Relaxed structures: Fm-3m Ar(111) on C2/m Zn2V2O7(110)

9 cells of Ar(111) on 4 of Zn2V2O7(110), with [2-31] along [001]; the film is strained by +3.8% and −3.5% in the plane and +0.1% along its normal. The learned potential PET-MAD placed the film on the substrate, for up to three pairs of terminations. DFT then relaxed up to 6 Å on each side of the interface, with the rest of the substrate held and the rest of the film rigid, and the same atoms of each slab alone.

The interface (Ar63O112V32Zn32), relaxed in r2SCAN+rVV10:
239
Lattice="9.9352 0 0 -1.561 10.5259 0 0 0 56" pbc="T T F"
O 4.571 2.389 7.519
O 9.539 2.389 7.519
O 3.79 7.652 7.519
O 8.758 7.652 7.519
O 2.703 0.078 7.651
O 7.671 0.078 7.651
O 1.923 5.341 7.651
O 6.89 5.341 7.651
Zn 0.999 3.667 8.16
Zn 5.967 3.667 8.16
Zn 0.218 8.93 8.16
Zn 5.186 8.93 8.16
V 3.469 1.421 8.374
V 8.437 1.421 8.374
V 2.689 6.684 8.374
V 7.657 6.684 8.374
O 2.31 2.457 9.127
O 7.278 2.457 9.127
O 1.53 7.72 9.127
O 6.497 7.72 9.127
O 4.417 0.749 9.69
O 9.385 0.749 9.69
O 3.636 6.012 9.69
O 8.604 6.012 9.69
O 0.381 3.949 10.013
O 5.348 3.949 10.013
O -0.4 9.212 10.013
O 4.568 9.212 10.013
V -0.548 5.051 10.899
V 4.419 5.051 10.899
V -1.329 10.313 10.899
V 3.639 10.313 10.899
Zn 1.823 2.77 11.156
Zn 6.791 2.77 11.156
Zn 1.043 8.033 11.156
Zn 6.01 8.033 11.156
O 1.154 0.965 11.702
O 6.121 0.965 11.702
O 3.063 4.314 11.733
O 8.03 4.314 11.733
O 0.373 6.228 11.702
O 5.341 6.228 11.702
O 2.282 9.577 11.733
O 7.25 9.577 11.733
O 0.576 3.763 12.56
O 5.543 3.763 12.56
O -0.205 9.025 12.56
O 4.763 9.025 12.56
O 3.314 1.865 12.699
O 8.281 1.865 12.699
O 2.533 7.128 12.699
O 7.501 7.128 12.699
Zn 2.626 0.043 13.107
Zn 7.594 0.043 13.107
Zn 1.846 5.306 13.107
Zn 6.813 5.306 13.107
V 4.232 3.072 13.466
V 9.2 3.072 13.466
V 3.452 8.335 13.466
V 8.419 8.335 13.466
O 3.314 4.16 14.395
O 8.281 4.16 14.395
O 2.533 9.423 14.395
O 7.501 9.423 14.395
O 0.142 2.174 14.682
O 5.11 2.174 14.682
O -0.638 7.437 14.682
O 4.329 7.437 14.682
O 1.938 0.188 14.968
O 6.906 0.188 14.968
O 1.158 5.451 14.968
O 6.126 5.451 14.968
V 1.02 1.276 15.897
V 5.988 1.276 15.897
V 0.239 6.539 15.897
V 5.207 6.539 15.897
Zn 2.626 4.305 16.257
Zn 7.594 4.305 16.257
Zn 1.846 9.568 16.257
Zn 6.813 9.568 16.257
O 1.938 2.483 16.664
O 6.906 2.483 16.664
O 1.158 7.746 16.664
O 6.126 7.746 16.664
O 4.662 0.594 16.82
O 9.63 0.594 16.82
O 3.882 5.856 16.82
O 8.85 5.856 16.82
O 2.151 0.036 17.574
O 7.118 0.036 17.574
O 1.37 5.299 17.574
O 6.338 5.299 17.574
O 4.094 3.41 17.73
O 9.062 3.41 17.73
O 3.314 8.672 17.73
O 8.281 8.672 17.73
Zn 3.407 1.587 18.138
Zn 8.374 1.587 18.138
Zn 2.626 6.85 18.138
Zn 7.594 6.85 18.138
V 0.045 4.617 18.498
V 5.013 4.617 18.498
V -0.735 9.88 18.498
V 4.232 9.88 18.498
O 4.875 0.442 19.427
O 9.842 0.442 19.427
O 4.094 5.705 19.427
O 9.062 5.705 19.427
O 0.923 3.719 19.713
O 5.89 3.719 19.713
O 0.142 8.982 19.713
O 5.11 8.982 19.713
O 2.719 1.733 19.999
O 7.687 1.733 19.999
O 1.939 6.996 19.999
O 6.906 6.996 19.999
V 1.8 2.821 20.928
V 6.768 2.821 20.928
V 1.02 8.084 20.928
V 5.988 8.084 20.928
Zn 4.187 0.587 21.288
Zn 9.155 0.587 21.288
Zn 3.407 5.85 21.288
Zn 8.374 5.85 21.288
O 2.704 4.01 21.72
O 7.67 4.011 21.718
O 1.925 9.272 21.719
O 6.89 9.275 21.717
O 0.504 2.114 21.85
O 5.47 2.115 21.847
O -0.276 7.376 21.848
O 4.691 7.379 21.851
O 2.985 1.552 22.675
O 7.953 1.554 22.675
O -0.093 4.912 22.687
O 4.875 4.917 22.684
O 2.206 6.814 22.678
O 7.172 6.821 22.674
O -0.873 10.176 22.686
O 4.098 10.177 22.692
Zn 4.219 3.111 23.238
Zn 9.188 3.108 23.246
Zn 3.44 8.371 23.244
Zn 8.407 8.373 23.244
V 1.618 0.822 23.491
V 6.588 0.825 23.496
V 0.835 6.087 23.491
V 5.806 6.088 23.491
O 0.709 1.92 24.405
O 5.676 1.926 24.401
O -0.075 7.188 24.4
O 4.899 7.182 24.409
O 1.607 5.099 24.698
O 6.591 5.093 24.685
O 0.835 10.355 24.69
O 5.806 10.369 24.703
O 3.72 3.416 25.251
O 8.69 3.407 25.265
O 2.949 8.678 25.259
O 7.913 8.682 25.262
V 2.558 4.444 26.013
V 7.526 4.443 26.012
V 1.781 9.705 26.011
V 6.752 9.711 26.021
Zn 5.027 2.209 26.24
Zn -0.714 7.467 26.244
Zn 0.07 2.203 26.251
Zn 4.254 7.471 26.253
O 4.094 0.533 26.732
O 3.316 5.793 26.735
O 8.284 5.794 26.733
O 9.072 0.532 26.751
O 1.464 3.486 26.89
O 6.416 3.496 26.883
O 0.685 8.746 26.883
O 5.654 8.753 26.893
Ar 3.357 7.942 29.386
Ar 0.455 5.558 29.537
Ar 6.811 6.66 29.7
Ar 0.911 1.985 29.899
Ar 3.909 4.359 29.87
Ar 7.43 3.151 30.035
Ar 6.335 10.167 30.004
Ar 4.434 0.855 30.069
Ar -0.16 9.004 30.053
Ar 1.499 7.329 32.84
Ar 8.48 5.078 32.893
Ar 4.963 6.206 32.91
Ar 2.402 0.308 33.041
Ar 8.875 1.522 33.028
Ar 5.419 2.697 33.039
Ar 1.935 3.817 32.974
Ar 7.832 8.534 33.028
Ar 4.329 9.693 33
Ar 4.538 0.73 35.985
Ar 1.053 1.9 35.985
Ar 7.503 3.069 35.985
Ar 4.018 4.239 35.985
Ar 0.532 5.409 35.985
Ar 6.982 6.578 35.985
Ar 3.497 7.748 35.985
Ar 0.012 8.917 35.985
Ar 6.462 10.087 35.985
Ar 6.688 1.12 38.975
Ar 3.203 2.29 38.975
Ar -0.283 3.459 38.975
Ar 6.168 4.629 38.975
Ar 2.682 5.798 38.975
Ar -0.803 6.968 38.975
Ar 5.647 8.138 38.975
Ar 2.162 9.307 38.975
Ar -1.323 10.477 38.975
Ar 2.388 0.341 41.966
Ar 8.838 1.51 41.966
Ar 5.353 2.68 41.966
Ar 1.867 3.849 41.966
Ar 8.318 5.019 41.966
Ar 4.832 6.188 41.966
Ar 1.347 7.358 41.966
Ar 7.797 8.527 41.966
Ar 4.312 9.697 41.966
Ar 4.408 0.709 45.12
Ar 0.923 1.879 45.12
Ar 7.373 3.048 45.12
Ar 3.888 4.218 45.12
Ar 0.403 5.387 45.12
Ar 6.853 6.557 45.12
Ar 3.368 7.726 45.12
Ar -0.117 8.896 45.12
Ar 6.333 10.065 45.12
Ar 6.613 1.119 48.211
Ar 3.128 2.289 48.211
Ar -0.357 3.458 48.211
Ar 6.093 4.628 48.211
Ar 2.607 5.798 48.211
Ar -0.878 6.967 48.211
Ar 5.572 8.137 48.211
Ar 2.087 9.306 48.211
Ar -1.398 10.476 48.211

The strained slab of Fm-3m Ar(111) alone (Ar63), relaxed in r2SCAN+rVV10:
63
Lattice="9.9352 0 0 -1.561 10.5259 0 0 0 32" pbc="T T F"
Ar 4.644 0.741 6.77
Ar 1.155 1.911 6.781
Ar 7.605 3.092 6.771
Ar 4.117 4.26 6.79
Ar 0.642 5.424 6.755
Ar 7.078 6.59 6.762
Ar 3.598 7.763 6.758
Ar 0.12 8.936 6.771
Ar 6.564 10.088 6.763
Ar 2.411 0.359 9.846
Ar 8.869 1.534 9.841
Ar 5.375 2.704 9.841
Ar 8.347 5.032 9.836
Ar 4.859 6.205 9.847
Ar 1.383 7.371 9.846
Ar 4.338 9.712 9.844
Ar 1.895 3.862 9.861
Ar 7.829 8.549 9.85
Ar 4.219 0.419 13.018
Ar 0.734 1.588 13.018
Ar 7.184 2.758 13.018
Ar 3.699 3.927 13.018
Ar 0.214 5.097 13.018
Ar 6.664 6.266 13.018
Ar 3.179 7.436 13.018
Ar -0.307 8.605 13.018
Ar 6.143 9.775 13.018
Ar 6.369 0.808 16.009
Ar 2.884 1.978 16.009
Ar 9.334 3.147 16.009
Ar 5.849 4.317 16.009
Ar 2.364 5.487 16.009
Ar 8.814 6.656 16.009
Ar 5.329 7.826 16.009
Ar 1.843 8.995 16.009
Ar 8.293 10.165 16.009
Ar 2.069 0.029 19
Ar 8.519 1.198 19
Ar 5.034 2.368 19
Ar 1.549 3.537 19
Ar 7.999 4.707 19
Ar 4.514 5.876 19
Ar 1.029 7.046 19
Ar 7.479 8.216 19
Ar 3.994 9.385 19
Ar 4.09 0.397 22.153
Ar 0.605 1.567 22.153
Ar 7.055 2.736 22.153
Ar 3.57 3.906 22.153
Ar 0.084 5.075 22.153
Ar 6.534 6.245 22.153
Ar 3.049 7.415 22.153
Ar -0.436 8.584 22.153
Ar 6.014 9.754 22.153
Ar 6.294 0.808 25.245
Ar 2.809 1.977 25.245
Ar 9.259 3.147 25.245
Ar 5.774 4.316 25.245
Ar 2.289 5.486 25.245
Ar 8.739 6.655 25.245
Ar 5.254 7.825 25.245
Ar 1.769 8.994 25.245
Ar 8.219 10.164 25.245
